Relaxed structures from a DFT study of the etch step *NH + HF(g) → F (on 1 Al) + *NH-H (HF splitting its H-F bond; once the site has reacted with 1 HF) on bare AlN(10-10)

They can include metastable forms and reference structures, such as a clean host or a free molecule. Learned potentials proposed many of the starting structures, and made any amorphous part.

A slab (Al48FHN48), relaxed in r2SCAN+rVV10 with the first 48 atoms held:
98
Lattice="10.556 0 0 -4.6852 8.7729 0 0 0 25" pbc="T T F"
N 8.3 0.931 6.001
N 0.482 2.393 6
N 3.22 3.856 6
N 5.958 5.318 6
N -1.861 6.78 6
N 0.877 8.242 6
Al 1.306 0.851 6.201
Al 4.044 2.313 6.201
Al 6.782 3.775 6.202
Al -1.037 5.237 6.201
Al 1.701 6.699 6.201
Al 4.439 8.161 6.201
Al 6.656 0.716 6.763
N 3.024 0.928 6.84
Al -1.162 2.178 6.763
N 5.762 2.39 6.84
Al 1.576 3.64 6.763
N -2.057 3.853 6.84
Al 4.313 5.102 6.763
N 0.681 5.315 6.84
Al -3.505 6.564 6.763
N 3.419 6.777 6.84
Al -0.767 8.026 6.763
N -4.399 8.239 6.84
N 6.92 0.221 8.64
N -0.898 1.683 8.64
N 1.84 3.146 8.64
N 4.577 4.608 8.64
N -3.241 6.07 8.64
N -0.503 7.532 8.64
Al -0.009 0.019 8.68
Al 2.728 1.482 8.68
Al 5.466 2.944 8.681
Al -2.352 4.406 8.681
Al 0.386 5.868 8.68
Al 3.124 7.33 8.68
Al 5.277 0.003 9.512
N 1.644 0.218 9.535
Al 8.015 1.465 9.512
N 4.381 1.68 9.535
Al 0.197 2.927 9.512
N 7.119 3.143 9.536
Al 2.934 4.389 9.512
N -0.699 4.605 9.535
Al 5.673 5.851 9.512
N 2.039 6.067 9.535
Al -2.146 7.314 9.512
N 4.777 7.529 9.535
Al 1.366 0.738 11.334
N 8.291 0.946 11.325
Al 4.107 2.192 11.344
N 0.471 2.413 11.324
Al 6.837 3.662 11.346
N 3.213 3.871 11.325
Al -0.976 5.124 11.344
N 5.949 5.344 11.326
Al 1.763 6.591 11.345
N -1.87 6.797 11.314
Al 4.504 8.042 11.344
N 0.86 8.263 11.325
Al 6.633 0.748 12.182
N 3 0.943 12.219
Al 9.367 2.219 12.17
N 5.744 2.413 12.219
Al 1.556 3.685 12.17
N 8.481 3.877 12.209
Al 4.299 5.139 12.182
N 0.671 5.344 12.209
Al -3.502 6.594 12.201
N 3.41 6.804 12.219
Al -0.793 8.041 12.201
N -4.398 8.267 12.219
N 6.931 0.198 14.024
Al 2.783 1.465 14.041
N -0.88 1.653 14.016
N 1.855 3.113 14.016
N 4.59 4.586 14.024
N -3.227 6.07 14.013
N -0.511 7.521 14.013
Al 5.844 8.737 14.041
Al 5.483 2.909 14.1
Al 8.205 4.391 14.086
Al 0.398 5.859 14.086
Al 3.143 7.297 14.1
Al 0.12 3.071 14.613
Al 5.209 0.102 14.669
Al 7.951 1.586 14.656
Al 2.869 4.51 14.657
Al 5.628 5.964 14.669
N 7.129 3.127 14.848
N -0.696 4.599 14.811
N 2.046 6.05 14.849
N 1.656 0.194 14.85
N 4.388 1.656 14.863
Al -2.13 7.283 14.936
N 4.793 7.51 14.862
H 1.54 0.411 15.843
F -1.986 7.011 16.576

A slab (Al48F2H2N48), relaxed in r2SCAN+rVV10 with the first 48 atoms held:
100
Lattice="10.556 0 0 -4.6852 8.7729 0 0 0 25" pbc="T T F"
N 8.3 0.931 6.001
N 0.482 2.393 6
N 3.22 3.856 6
N 5.958 5.318 6
N -1.861 6.78 6
N 0.877 8.242 6
Al 1.306 0.851 6.201
Al 4.044 2.313 6.201
Al 6.782 3.775 6.202
Al -1.037 5.237 6.201
Al 1.701 6.699 6.201
Al 4.439 8.161 6.201
Al 6.656 0.716 6.763
N 3.024 0.928 6.84
Al -1.162 2.178 6.763
N 5.762 2.39 6.84
Al 1.576 3.64 6.763
N -2.057 3.853 6.84
Al 4.313 5.102 6.763
N 0.681 5.315 6.84
Al -3.505 6.564 6.763
N 3.419 6.777 6.84
Al -0.767 8.026 6.763
N -4.399 8.239 6.84
N 6.92 0.221 8.64
N -0.898 1.683 8.64
N 1.84 3.146 8.64
N 4.577 4.608 8.64
N -3.241 6.07 8.64
N -0.503 7.532 8.64
Al -0.009 0.019 8.68
Al 2.728 1.482 8.68
Al 5.466 2.944 8.681
Al -2.352 4.406 8.681
Al 0.386 5.868 8.68
Al 3.124 7.33 8.68
Al 5.277 0.003 9.512
N 1.644 0.218 9.535
Al 8.015 1.465 9.512
N 4.381 1.68 9.535
Al 0.197 2.927 9.512
N 7.119 3.143 9.536
Al 2.934 4.389 9.512
N -0.699 4.605 9.535
Al 5.673 5.851 9.512
N 2.039 6.067 9.535
Al -2.146 7.314 9.512
N 4.777 7.529 9.535
Al 1.365 0.737 11.332
N 8.283 0.945 11.333
Al 4.11 2.192 11.343
N 0.466 2.41 11.322
Al 6.837 3.657 11.346
N 3.213 3.871 11.323
Al -0.977 5.128 11.341
N 5.952 5.344 11.329
Al 1.765 6.593 11.343
N -1.868 6.801 11.317
Al 4.499 8.045 11.345
N 0.867 8.263 11.318
Al 6.622 0.737 12.212
N 2.997 0.944 12.209
Al 9.363 2.217 12.17
N 5.747 2.411 12.216
Al 1.555 3.68 12.164
N 8.482 3.881 12.212
Al 4.296 5.141 12.179
N 0.672 5.339 12.2
Al -3.501 6.596 12.196
N 3.409 6.807 12.223
Al -0.777 8.053 12.198
N -4.399 8.266 12.226
Al 2.795 1.466 14.026
N -0.881 1.659 14.025
N 1.842 3.103 14.007
N 4.595 4.582 14.01
N -3.224 6.071 14.036
N -0.492 7.537 13.984
Al 5.838 8.741 14.044
N 6.914 0.196 14.056
Al 5.478 2.896 14.093
Al 8.204 4.383 14.083
Al 0.408 5.867 14.064
Al 3.131 7.3 14.112
Al 0.112 3.089 14.608
Al 2.877 4.486 14.646
Al 7.942 1.581 14.662
Al 5.613 5.961 14.656
Al 5.213 0.082 14.843
N -0.701 4.623 14.822
N 2.054 6.023 14.835
N 1.663 0.178 14.857
N 4.376 1.67 14.851
N 7.127 3.13 14.851
Al -2.1 7.299 14.851
N 4.793 7.511 14.871
H 1.547 0.436 15.838
F -1.621 7.161 16.551
F 0.464 8.163 16.561
H -0.465 7.653 16.667

A slab (Al48F2H2N48), relaxed in r2SCAN+rVV10 with the first 48 atoms held:
100
Lattice="10.556 0 0 -4.6852 8.7729 0 0 0 25" pbc="T T F"
N 8.3 0.931 6.001
N 0.482 2.393 6
N 3.22 3.856 6
N 5.958 5.318 6
N -1.861 6.78 6
N 0.877 8.242 6
Al 1.306 0.851 6.201
Al 4.044 2.313 6.201
Al 6.782 3.775 6.202
Al -1.037 5.237 6.201
Al 1.701 6.699 6.201
Al 4.439 8.161 6.201
Al 6.656 0.716 6.763
N 3.024 0.928 6.84
Al -1.162 2.178 6.763
N 5.762 2.39 6.84
Al 1.576 3.64 6.763
N -2.057 3.853 6.84
Al 4.313 5.102 6.763
N 0.681 5.315 6.84
Al -3.505 6.564 6.763
N 3.419 6.777 6.84
Al -0.767 8.026 6.763
N -4.399 8.239 6.84
N 6.92 0.221 8.64
N -0.898 1.683 8.64
N 1.84 3.146 8.64
N 4.577 4.608 8.64
N -3.241 6.07 8.64
N -0.503 7.532 8.64
Al -0.009 0.019 8.68
Al 2.728 1.482 8.68
Al 5.466 2.944 8.681
Al -2.352 4.406 8.681
Al 0.386 5.868 8.68
Al 3.124 7.33 8.68
Al 5.277 0.003 9.512
N 1.644 0.218 9.535
Al 8.015 1.465 9.512
N 4.381 1.68 9.535
Al 0.197 2.927 9.512
N 7.119 3.143 9.536
Al 2.934 4.389 9.512
N -0.699 4.605 9.535
Al 5.673 5.851 9.512
N 2.039 6.067 9.535
Al -2.146 7.314 9.512
N 4.777 7.529 9.535
Al 1.365 0.741 11.339
N 8.293 0.942 11.327
N 0.474 2.407 11.31
Al 6.822 3.662 11.325
N 3.214 3.867 11.327
Al -0.98 5.13 11.325
N 5.953 5.356 11.334
Al 1.772 6.603 11.325
N -1.873 6.803 11.324
N 0.848 8.267 11.333
Al 4.102 2.189 11.351
Al 4.509 8.044 11.351
Al 6.635 0.748 12.188
Al -1.168 2.21 12.182
N 5.744 2.415 12.218
Al 1.552 3.662 12.182
N 8.482 3.859 12.153
Al 4.298 5.137 12.188
N 0.686 5.333 12.153
Al -3.498 6.61 12.232
N 3.408 6.805 12.218
Al -0.809 8.046 12.232
N 2.985 0.951 12.255
N -4.397 8.284 12.255
N 6.918 0.192 14.034
N -0.893 1.75 14.019
N 1.782 3.178 14.019
Al 8.141 4.278 13.953
N 4.602 4.593 14.034
Al 0.526 5.849 13.953
N 7.339 6.014 14.021
N -0.47 7.481 14.021
Al 10.495 0.038 14.068
Al 2.741 1.534 14.068
Al 5.474 2.905 14.1
Al 3.151 7.302 14.1
Al 5.185 0.105 14.676
Al 7.96 1.562 14.673
Al 2.884 4.49 14.673
Al 5.639 5.985 14.676
N -0.796 4.787 14.752
N 4.366 1.663 14.853
N 7.119 3.095 14.852
Al 0.077 3.151 14.914
N 2.078 6.041 14.852
N 4.799 7.532 14.853
N 1.511 0.466 15.049
Al -1.682 6.445 15.011
H -2.763 8.47 15.578
H 1.187 1.074 15.813
F 0.357 2.628 16.49
F -2.016 7.071 16.525
